Relaxed structures from a DFT study of RuO4 adsorbed on Al-terminated RuAl(100) precovered with 4.7 C2H5 per nm²

They can include metastable forms and reference structures, such as a clean host or a free molecule. Learned potentials proposed many of the starting structures, and made any amorphous part.

A slab (Al48C10H25O4Ru37), relaxed in rev-vdW-DF2 with the first 48 atoms held:
124
Lattice="10.7907 0 0 -4.1503 9.9606 0 0 0 27.5" pbc="T T F"
Al 0 0 6
Al 4.15 0.83 6
Al 8.3 1.66 6
Al 1.66 2.49 6
Al 5.81 3.32 6
Al -0.83 4.15 6
Al 3.32 4.98 6
Al 7.471 5.81 6
Al 0.83 6.64 6
Al 4.98 7.471 6
Al -1.66 8.3 6
Al 2.49 9.131 6
Ru 2.075 0.415 7.496
Ru 6.225 1.245 7.496
Ru -0.415 2.075 7.496
Ru 3.735 2.905 7.496
Ru 7.886 3.735 7.496
Ru 1.245 4.565 7.496
Ru 5.395 5.395 7.496
Ru -1.245 6.225 7.496
Ru 2.905 7.056 7.496
Ru 7.055 7.886 7.496
Ru 0.415 8.716 7.496
Ru 4.565 9.546 7.496
Al 0 0 8.993
Al 4.15 0.83 8.993
Al 8.3 1.66 8.993
Al 1.66 2.49 8.993
Al 5.81 3.32 8.993
Al -0.83 4.15 8.993
Al 3.32 4.98 8.993
Al 7.471 5.81 8.993
Al 0.83 6.64 8.993
Al 4.98 7.471 8.993
Al -1.66 8.3 8.993
Al 2.49 9.131 8.993
Ru 2.075 0.415 10.489
Ru 6.225 1.245 10.489
Ru -0.415 2.075 10.489
Ru 3.735 2.905 10.489
Ru 7.886 3.735 10.489
Ru 1.245 4.565 10.489
Ru 5.395 5.395 10.489
Ru -1.245 6.225 10.489
Ru 2.905 7.056 10.489
Ru 7.055 7.886 10.489
Ru 0.415 8.716 10.489
Ru 4.565 9.546 10.489
Al 8.315 1.673 11.95
Al 4.137 0.834 11.969
Al 1.638 2.503 12.001
Al 5.8 3.325 11.953
Al -0.812 4.142 11.979
Al 3.329 4.996 11.989
Al 7.477 5.807 11.989
Al 0.816 6.639 11.995
Al 4.965 7.451 11.961
Al -1.653 8.308 11.965
Al 2.492 9.116 11.956
Al -4.131 9.957 11.979
Ru 3.73 2.923 13.446
Ru 7.861 3.719 13.445
Ru 4.568 9.57 13.414
Ru 2.086 0.451 13.531
Ru 6.241 1.252 13.452
Ru 1.296 4.583 13.536
Ru 5.423 5.335 13.53
Ru -1.251 6.22 13.529
Ru 2.86 7.072 13.534
Ru 7.035 7.868 13.478
Ru 0.446 8.746 13.455
Ru -0.453 2.019 13.553
Al -0.789 4.14 14.74
Al 4.98 7.429 14.717
Al -1.697 8.309 14.728
Al 3.987 0.844 14.993
Al 1.571 2.504 15.033
Al 5.786 3.423 15.042
Al 2.566 9 14.995
Al -4.071 9.913 15.036
Al 8.429 1.664 15.058
Al 3.329 5.077 15.054
Al 7.498 5.839 15.084
Al 0.816 6.634 15.081
O 0.881 9.453 15.83
O 7.917 0.091 16.029
Ru 6.201 1.201 16.014
O 4.517 2.358 16.003
O 7.343 2.876 16.031
H 4.976 7.05 16.785
H -0.349 3.925 16.936
H -2.219 8.143 16.859
C 1.445 2.633 17.042
H -0.723 6.503 16.986
C -3.959 9.504 17.018
H 6.223 5.194 17.124
C 3.581 5.356 17.051
C 7.201 5.708 17.09
C 0.374 6.621 17.055
H 3.325 7.523 17.25
H 6.061 8.752 17.253
H 2.23 3.316 17.387
H 0.72 5.623 17.371
C 4.086 6.745 17.399
H 6.969 6.739 17.406
H -1.815 9.783 17.429
H 1.696 1.662 17.49
H -0.677 2.286 17.503
C 0.08 3.084 17.539
H 4.258 4.582 17.451
C -2.592 9.005 17.474
H -0.091 0.421 17.617
H 2.621 5.208 17.567
H 8.271 4 17.929
H 0.271 8.613 17.97
C 8.074 5.053 18.166
C 0.666 7.613 18.186
H -1.753 5.56 18.304
H 4.469 6.842 18.43
H 1.741 7.733 18.382
H -2.585 8.594 18.499
H 0.088 3.488 18.567
H 7.561 5.075 19.144
H 0.213 7.267 19.132

A slab (Al48C10H25O4Ru37), relaxed in rev-vdW-DF2 with the first 48 atoms held:
124
Lattice="10.7907 0 0 -4.1503 9.9606 0 0 0 27.5" pbc="T T F"
Al 0 0 6
Al 4.15 0.83 6
Al 8.3 1.66 6
Al 1.66 2.49 6
Al 5.81 3.32 6
Al -0.83 4.15 6
Al 3.32 4.98 6
Al 7.471 5.81 6
Al 0.83 6.64 6
Al 4.98 7.471 6
Al -1.66 8.3 6
Al 2.49 9.131 6
Ru 2.075 0.415 7.496
Ru 6.225 1.245 7.496
Ru -0.415 2.075 7.496
Ru 3.735 2.905 7.496
Ru 7.886 3.735 7.496
Ru 1.245 4.565 7.496
Ru 5.395 5.395 7.496
Ru -1.245 6.225 7.496
Ru 2.905 7.056 7.496
Ru 7.055 7.886 7.496
Ru 0.415 8.716 7.496
Ru 4.565 9.546 7.496
Al 0 0 8.993
Al 4.15 0.83 8.993
Al 8.3 1.66 8.993
Al 1.66 2.49 8.993
Al 5.81 3.32 8.993
Al -0.83 4.15 8.993
Al 3.32 4.98 8.993
Al 7.471 5.81 8.993
Al 0.83 6.64 8.993
Al 4.98 7.471 8.993
Al -1.66 8.3 8.993
Al 2.49 9.131 8.993
Ru 2.075 0.415 10.489
Ru 6.225 1.245 10.489
Ru -0.415 2.075 10.489
Ru 3.735 2.905 10.489
Ru 7.886 3.735 10.489
Ru 1.245 4.565 10.489
Ru 5.395 5.395 10.489
Ru -1.245 6.225 10.489
Ru 2.905 7.056 10.489
Ru 7.055 7.886 10.489
Ru 0.415 8.716 10.489
Ru 4.565 9.546 10.489
Al 2.491 9.1 11.949
Al 0.005 0.014 11.958
Al 4.137 0.841 11.951
Al 8.32 1.664 11.952
Al 1.66 2.484 11.988
Al 5.795 3.344 11.972
Al -0.826 4.164 11.993
Al 3.312 4.99 12.011
Al 7.459 5.805 11.969
Al 0.852 6.617 11.981
Al 4.981 7.454 11.982
Al -1.665 8.293 11.986
Ru 6.232 1.228 13.424
Ru 7.873 3.704 13.444
Ru 0.428 8.732 13.421
Ru 4.539 9.534 13.417
Ru 2.119 0.413 13.503
Ru -0.44 2.103 13.525
Ru 3.732 2.896 13.467
Ru 1.263 4.508 13.541
Ru -1.244 6.232 13.519
Ru 7.04 7.906 13.491
Ru 5.365 5.396 13.562
Ru 2.944 7.098 13.586
Al 0.034 0.015 14.726
Al 7.466 5.848 14.752
Al 0.841 6.601 14.752
Al 4.016 0.763 14.993
Al 8.457 1.665 14.98
Al 5.752 3.493 14.981
Al -0.801 4.193 15.037
Al -1.7 8.284 15.011
Al 2.539 9.013 15.049
Al 1.572 2.431 15.055
Al 3.244 5.042 15.091
Al 5.068 7.423 15.119
O 7.37 3 15.831
O 4.483 2.382 15.861
O 7.908 0.191 16.011
Ru 6.224 1.297 15.956
O 0.988 9.556 15.99
H 0.553 0.036 16.822
H 8.096 5.808 16.847
H 0.222 6.89 16.872
C 1.491 2.03 17.047
C -1.09 4.284 17.037
C -1.449 8.345 17.018
C 3.423 4.837 17.088
C 5.021 7.802 17.11
H 5.195 8.885 17.211
H 10.214 1.323 17.335
H 3.382 3.764 17.315
H 4.476 5.109 17.268
H -1.396 9.401 17.326
C 0.463 0.975 17.433
H 2.493 1.714 17.383
H -1.082 3.264 17.449
H -0.181 4.768 17.425
H 3.948 7.703 17.352
H -2.391 7.963 17.439
C 8.463 5.007 17.55
H 1.275 2.959 17.597
C -0.26 7.593 17.606
H 7.622 4.321 17.697
H 2.362 6.647 17.789
H 0.543 8.271 17.917
H 5.913 5.994 18.046
C 2.529 5.596 18.07
H 1.538 5.127 18.153
C 5.838 7.082 18.188
H 6.865 7.466 18.239
H 0.581 0.594 18.463
H -2.164 5.561 18.488
H -0.522 6.944 18.454
H 2.959 5.606 19.087
H 5.397 7.24 19.187

A slab (Al48C10H25O4Ru37), relaxed in rev-vdW-DF2 with the first 48 atoms held:
124
Lattice="10.7907 0 0 -4.1503 9.9606 0 0 0 27.5" pbc="T T F"
Al 0 0 6
Al 4.15 0.83 6
Al 8.3 1.66 6
Al 1.66 2.49 6
Al 5.81 3.32 6
Al -0.83 4.15 6
Al 3.32 4.98 6
Al 7.471 5.81 6
Al 0.83 6.64 6
Al 4.98 7.471 6
Al -1.66 8.3 6
Al 2.49 9.131 6
Ru 2.075 0.415 7.496
Ru 6.225 1.245 7.496
Ru -0.415 2.075 7.496
Ru 3.735 2.905 7.496
Ru 7.886 3.735 7.496
Ru 1.245 4.565 7.496
Ru 5.395 5.395 7.496
Ru -1.245 6.225 7.496
Ru 2.905 7.056 7.496
Ru 7.055 7.886 7.496
Ru 0.415 8.716 7.496
Ru 4.565 9.546 7.496
Al 0 0 8.993
Al 4.15 0.83 8.993
Al 8.3 1.66 8.993
Al 1.66 2.49 8.993
Al 5.81 3.32 8.993
Al -0.83 4.15 8.993
Al 3.32 4.98 8.993
Al 7.471 5.81 8.993
Al 0.83 6.64 8.993
Al 4.98 7.471 8.993
Al -1.66 8.3 8.993
Al 2.49 9.131 8.993
Ru 2.075 0.415 10.489
Ru 6.225 1.245 10.489
Ru -0.415 2.075 10.489
Ru 3.735 2.905 10.489
Ru 7.886 3.735 10.489
Ru 1.245 4.565 10.489
Ru 5.395 5.395 10.489
Ru -1.245 6.225 10.489
Ru 2.905 7.056 10.489
Ru 7.055 7.886 10.489
Ru 0.415 8.716 10.489
Ru 4.565 9.546 10.489
Al 0.022 0.006 11.985
Al 4.141 0.829 11.953
Al 8.31 1.691 11.962
Al 1.634 2.495 11.962
Al 5.837 3.333 11.96
Al -0.833 4.13 12.015
Al 3.304 5.011 11.99
Al 7.475 5.79 12.005
Al 0.812 6.634 11.999
Al 4.964 7.461 11.956
Al -1.653 8.28 11.97
Al 2.501 9.112 11.954
Ru 6.231 1.23 13.443
Ru 3.744 2.924 13.388
Ru 0.448 8.745 13.44
Ru 4.567 9.569 13.411
Ru 2.12 0.413 13.528
Ru -0.451 2.036 13.545
Ru 7.874 3.721 13.526
Ru 1.256 4.588 13.531
Ru 5.384 5.365 13.504
Ru 7.04 7.884 13.478
Ru -1.257 6.17 13.56
Ru 2.86 7.087 13.557
Al 1.632 2.504 14.729
Al 4.977 7.449 14.719
Al -1.671 8.259 14.746
Al 4.034 0.851 14.999
Al 8.477 1.626 15.044
Al 5.706 3.461 14.973
Al 0.799 6.617 15.037
Al 2.54 9.021 15.045
Al -4.041 9.927 15.039
Al -0.767 4.109 15.079
Al 3.292 5.076 15.079
Al 7.451 5.878 15.075
O 7.393 3.048 15.76
O 7.914 0.118 16.043
Ru 6.249 1.3 15.998
O 4.536 2.386 16.006
O 0.971 9.604 15.993
H -0.937 8.601 16.737
H 6.039 5.01 16.948
H 6.053 6.744 16.897
C 6.739 5.868 16.989
C 0.546 7.012 17.002
C -3.843 9.768 17.042
C -0.719 3.957 17.093
C 3.257 4.988 17.105
H -1.639 6.967 17.077
H 1.126 1.843 17.293
H 0.371 3.908 17.285
H 2.241 4.628 17.343
H 3.626 7.18 17.303
C -0.802 7.644 17.303
H -3.507 8.74 17.269
H 2.338 0.56 17.422
H 9.478 1.85 17.402
H 3.919 4.166 17.415
H 1.341 7.68 17.355
H -1.025 4.925 17.514
H 5.954 9.853 17.512
H 0.646 6.08 17.575
C 1.29 0.807 17.658
C 9.383 2.84 17.881
C 3.561 6.259 17.92
H 8.308 3.03 17.994
C 7.325 5.897 18.404
H -0.93 7.974 18.35
H 4.517 6.18 18.452
H 8.103 5.138 18.554
H 2.786 6.461 18.673
H 7.758 6.874 18.656
H 1.216 0.865 18.758
H -0.976 2.727 18.89
H 6.54 5.699 19.154

A slab (Al48C10H25O4Ru37), relaxed in rev-vdW-DF2 with the first 48 atoms held:
124
Lattice="10.7907 0 0 -4.1503 9.9606 0 0 0 27.5" pbc="T T F"
Al 0 0 6
Al 4.15 0.83 6
Al 8.3 1.66 6
Al 1.66 2.49 6
Al 5.81 3.32 6
Al -0.83 4.15 6
Al 3.32 4.98 6
Al 7.471 5.81 6
Al 0.83 6.64 6
Al 4.98 7.471 6
Al -1.66 8.3 6
Al 2.49 9.131 6
Ru 2.075 0.415 7.496
Ru 6.225 1.245 7.496
Ru -0.415 2.075 7.496
Ru 3.735 2.905 7.496
Ru 7.886 3.735 7.496
Ru 1.245 4.565 7.496
Ru 5.395 5.395 7.496
Ru -1.245 6.225 7.496
Ru 2.905 7.056 7.496
Ru 7.055 7.886 7.496
Ru 0.415 8.716 7.496
Ru 4.565 9.546 7.496
Al 0 0 8.993
Al 4.15 0.83 8.993
Al 8.3 1.66 8.993
Al 1.66 2.49 8.993
Al 5.81 3.32 8.993
Al -0.83 4.15 8.993
Al 3.32 4.98 8.993
Al 7.471 5.81 8.993
Al 0.83 6.64 8.993
Al 4.98 7.471 8.993
Al -1.66 8.3 8.993
Al 2.49 9.131 8.993
Ru 2.075 0.415 10.489
Ru 6.225 1.245 10.489
Ru -0.415 2.075 10.489
Ru 3.735 2.905 10.489
Ru 7.886 3.735 10.489
Ru 1.245 4.565 10.489
Ru 5.395 5.395 10.489
Ru -1.245 6.225 10.489
Ru 2.905 7.056 10.489
Ru 7.055 7.886 10.489
Ru 0.415 8.716 10.489
Ru 4.565 9.546 10.489
Al 2.487 9.108 11.949
Al 0.011 0.021 11.958
Al 4.143 0.845 11.954
Al 8.321 1.673 11.952
Al 1.661 2.476 11.992
Al 5.8 3.341 11.971
Al -0.826 4.16 11.997
Al 3.303 4.989 12.008
Al 7.462 5.799 11.967
Al 0.839 6.611 11.981
Al 4.98 7.455 11.98
Al -1.659 8.283 11.983
Ru 6.237 1.235 13.437
Ru 0.424 8.729 13.423
Ru 4.541 9.547 13.405
Ru 2.136 0.394 13.506
Ru -0.434 2.105 13.542
Ru 3.729 2.901 13.468
Ru 7.88 3.698 13.455
Ru 5.357 5.391 13.544
Ru -1.25 6.214 13.533
Ru 7.053 7.91 13.477
Ru 1.26 4.497 13.552
Ru 2.914 7.103 13.562
Al 0.04 0.006 14.725
Al 7.447 5.857 14.743
Al 0.834 6.601 14.753
Al 4.047 0.786 14.999
Al 8.463 1.649 15
Al 5.764 3.505 14.974
Al 5.013 7.463 15.004
Al -1.678 8.266 15.036
Al 2.529 9.047 15.044
Al 1.594 2.397 15.062
Al -0.816 4.198 15.101
Al 3.29 5.053 15.094
O 7.402 3.049 15.812
O 4.499 2.435 15.875
Ru 6.246 1.334 15.99
O 1.01 9.612 16.04
O 7.912 0.181 16.052
H -3.398 9.816 16.767
H -0.033 6.413 16.876
H 7.165 6.543 16.894
C 1.629 1.864 17.031
H 1.821 4.707 17.015
C 5.24 7.574 17
C -1.333 8.197 17.041
C -0.905 3.988 17.118
C 2.848 5.106 17.069
H -0.416 1.086 17.348
H 2.65 1.53 17.283
H -0.914 2.894 17.258
H 5.813 5.492 17.346
H 2.702 6.186 17.262
H 5.596 8.578 17.279
C 0.638 0.77 17.405
H 0.799 7.917 17.396
H -1.185 9.221 17.418
H 0.087 4.299 17.487
C 6.21 6.509 17.473
C -0.135 7.349 17.476
H 4.268 7.461 17.505
H -2.249 7.833 17.532
H 1.452 2.736 17.676
H 7.825 4.183 17.816
H 3.969 3.474 18.029
H -2.011 5.667 18.001
C 8.823 4.573 18.05
C 3.545 4.458 18.273
H 0.79 0.365 18.422
H 6.533 6.611 18.525
H -0.204 6.978 18.513
H 4.357 5.084 18.663
H -1.751 4.315 19.102
H 2.839 4.314 19.109

A slab (Al48C10H25O4Ru37), relaxed in rev-vdW-DF2 with the first 48 atoms held:
124
Lattice="10.7907 0 0 -4.1503 9.9606 0 0 0 27.5" pbc="T T F"
Al 0 0 6
Al 4.15 0.83 6
Al 8.3 1.66 6
Al 1.66 2.49 6
Al 5.81 3.32 6
Al -0.83 4.15 6
Al 3.32 4.98 6
Al 7.471 5.81 6
Al 0.83 6.64 6
Al 4.98 7.471 6
Al -1.66 8.3 6
Al 2.49 9.131 6
Ru 2.075 0.415 7.496
Ru 6.225 1.245 7.496
Ru -0.415 2.075 7.496
Ru 3.735 2.905 7.496
Ru 7.886 3.735 7.496
Ru 1.245 4.565 7.496
Ru 5.395 5.395 7.496
Ru -1.245 6.225 7.496
Ru 2.905 7.056 7.496
Ru 7.055 7.886 7.496
Ru 0.415 8.716 7.496
Ru 4.565 9.546 7.496
Al 0 0 8.993
Al 4.15 0.83 8.993
Al 8.3 1.66 8.993
Al 1.66 2.49 8.993
Al 5.81 3.32 8.993
Al -0.83 4.15 8.993
Al 3.32 4.98 8.993
Al 7.471 5.81 8.993
Al 0.83 6.64 8.993
Al 4.98 7.471 8.993
Al -1.66 8.3 8.993
Al 2.49 9.131 8.993
Ru 2.075 0.415 10.489
Ru 6.225 1.245 10.489
Ru -0.415 2.075 10.489
Ru 3.735 2.905 10.489
Ru 7.886 3.735 10.489
Ru 1.245 4.565 10.489
Ru 5.395 5.395 10.489
Ru -1.245 6.225 10.489
Ru 2.905 7.056 10.489
Ru 7.055 7.886 10.489
Ru 0.415 8.716 10.489
Ru 4.565 9.546 10.489
Al 4.142 0.798 11.962
Al 8.312 1.663 11.953
Al 1.638 2.484 11.984
Al 5.801 3.341 11.952
Al -0.838 4.17 11.971
Al 3.333 4.993 11.954
Al 7.485 5.817 12
Al 0.825 6.657 12.007
Al 4.996 7.443 11.993
Al -1.654 8.317 12.013
Al 2.465 9.117 11.958
Al -4.127 9.955 11.963
Ru 6.224 1.262 13.439
Ru 3.736 2.885 13.405
Ru 7.85 3.706 13.442
Ru 4.554 9.53 13.391
Ru 2.111 0.453 13.538
Ru -0.458 2.076 13.535
Ru 1.258 4.563 13.478
Ru 2.912 7.087 13.51
Ru 7.051 7.866 13.533
Ru 0.433 8.724 13.522
Ru 5.431 5.37 13.554
Ru -1.24 6.274 13.562
Al 3.32 5.006 14.714
Al -4.117 9.946 14.734
Al -0.825 4.187 14.751
Al 3.977 0.869 15.031
Al 8.418 1.639 15.003
Al 1.564 2.522 15.033
Al 5.762 3.432 15.041
Al 7.486 5.839 15.038
Al 2.593 8.983 14.974
Al 0.833 6.538 15.097
Al 5.04 7.412 15.088
Al -1.696 8.342 15.063
O 0.904 9.411 15.745
O 7.916 0.092 15.997
Ru 6.204 1.187 15.992
O 4.544 2.37 16.039
O 7.328 2.844 15.992
H 9.13 3.868 16.803
H 2.334 5.927 16.944
C 1.427 2.715 17.032
C 7.643 5.462 17.014
C 1.446 6.592 17.044
H -0.971 5.498 17.147
C 4.839 7.348 17.099
H 1.883 7.609 17.073
C -1.729 8.486 17.067
H 1.113 3.753 17.238
H 3.749 7.391 17.225
H -2.819 8.6 17.207
H 6.82 4.812 17.349
H 0.638 0.695 17.393
H -0.598 1.962 17.427
C -1.812 4.824 17.363
H 5.104 6.308 17.371
H 3.089 0.594 17.482
H 2.432 2.622 17.476
H -1.504 7.493 17.478
H 7.532 6.406 17.565
C 0.45 1.743 17.694
H 5.253 9.368 17.827
C -1.012 9.54 17.913
H 0.052 9.301 18.039
C 5.438 8.323 18.115
H 6.521 8.19 18.246
H -1.713 4.513 18.418
C 0.875 6.341 18.445
H 0.609 5.288 18.608
H -0.015 6.947 18.659
H 0.505 1.756 18.797
H -1.461 9.619 18.92
H 4.986 8.18 19.112
H 1.63 6.599 19.207

A slab (Al48C10H25Ru36), relaxed in rev-vdW-DF2 with the first 48 atoms held:
119
Lattice="10.7907 0 0 -4.1503 9.9606 0 0 0 27.5" pbc="T T F"
Al 0 0 6
Al 4.15 0.83 6
Al 8.3 1.66 6
Al 1.66 2.49 6
Al 5.81 3.32 6
Al -0.83 4.15 6
Al 3.32 4.98 6
Al 7.471 5.81 6
Al 0.83 6.64 6
Al 4.98 7.471 6
Al -1.66 8.3 6
Al 2.49 9.131 6
Ru 2.075 0.415 7.496
Ru 6.225 1.245 7.496
Ru -0.415 2.075 7.496
Ru 3.735 2.905 7.496
Ru 7.886 3.735 7.496
Ru 1.245 4.565 7.496
Ru 5.395 5.395 7.496
Ru -1.245 6.225 7.496
Ru 2.905 7.056 7.496
Ru 7.055 7.886 7.496
Ru 0.415 8.716 7.496
Ru 4.565 9.546 7.496
Al 0 0 8.993
Al 4.15 0.83 8.993
Al 8.3 1.66 8.993
Al 1.66 2.49 8.993
Al 5.81 3.32 8.993
Al -0.83 4.15 8.993
Al 3.32 4.98 8.993
Al 7.471 5.81 8.993
Al 0.83 6.64 8.993
Al 4.98 7.471 8.993
Al -1.66 8.3 8.993
Al 2.49 9.131 8.993
Ru 2.075 0.415 10.489
Ru 6.225 1.245 10.489
Ru -0.415 2.075 10.489
Ru 3.735 2.905 10.489
Ru 7.886 3.735 10.489
Ru 1.245 4.565 10.489
Ru 5.395 5.395 10.489
Ru -1.245 6.225 10.489
Ru 2.905 7.056 10.489
Ru 7.055 7.886 10.489
Ru 0.415 8.716 10.489
Ru 4.565 9.546 10.489
Al 0.003 0.008 11.976
Al 4.147 0.843 11.967
Al 8.313 1.66 11.962
Al 1.665 2.484 11.997
Al 5.8 3.337 11.978
Al -0.819 4.171 11.994
Al 3.305 4.974 12.002
Al 7.456 5.817 11.983
Al 0.846 6.616 11.986
Al 5 7.467 11.992
Al -1.675 8.296 11.989
Al 2.482 9.115 11.962
Ru 2.082 0.4 13.514
Ru 6.232 1.247 13.495
Ru -0.398 2.129 13.528
Ru 3.704 2.927 13.541
Ru 7.907 3.737 13.498
Ru -1.251 6.24 13.523
Ru 2.955 7.031 13.537
Ru 0.388 8.705 13.488
Ru 4.559 9.524 13.484
Ru 1.24 4.51 13.575
Ru 5.351 5.428 13.552
Ru 7.069 7.898 13.554
Al 2.469 9.107 14.744
Al -0.007 0.029 14.758
Al 4.149 0.842 14.76
Al 8.325 1.646 14.754
Al 5.811 3.339 14.755
Al 7.449 5.807 14.78
Al 0.856 6.622 14.752
Al 1.651 2.43 15.089
Al -0.851 4.198 15.082
Al 3.288 4.959 15.097
Al 5.013 7.512 15.103
Al -1.636 8.304 15.086
H 0.454 0.141 16.921
H 7.775 5.584 17.008
H 4.084 0.232 17.14
C 1.508 2.075 17.083
C -1.138 4.424 17.077
C 3.429 4.928 17.102
C 4.87 7.991 17.071
C -1.324 8.377 17.091
H 4.909 9.098 17.065
H -0.597 1.516 17.348
H 4.422 5.359 17.31
H 0.846 8.68 17.285
H 2.485 1.694 17.43
H 3.496 3.876 17.429
H 7.548 3.855 17.359
H -0.496 5.269 17.383
H 2.019 6.593 17.418
H 3.834 7.757 17.376
C 0.412 1.1 17.499
C 8.227 4.707 17.537
H -1.245 7.34 17.465
H 1.358 3.026 17.616
H -0.756 3.552 17.63
H -2.219 8.793 17.58
C -0.104 9.165 17.571
C 2.358 5.66 17.914
H 6.892 7.678 17.854
H 1.461 5.039 18.049
C 5.848 7.471 18.128
H 5.766 6.382 18.268
H 0.479 0.768 18.55
H 8.151 4.98 18.604
H -0.082 9.309 18.665
H 2.702 5.955 18.921
H 5.676 7.931 19.117
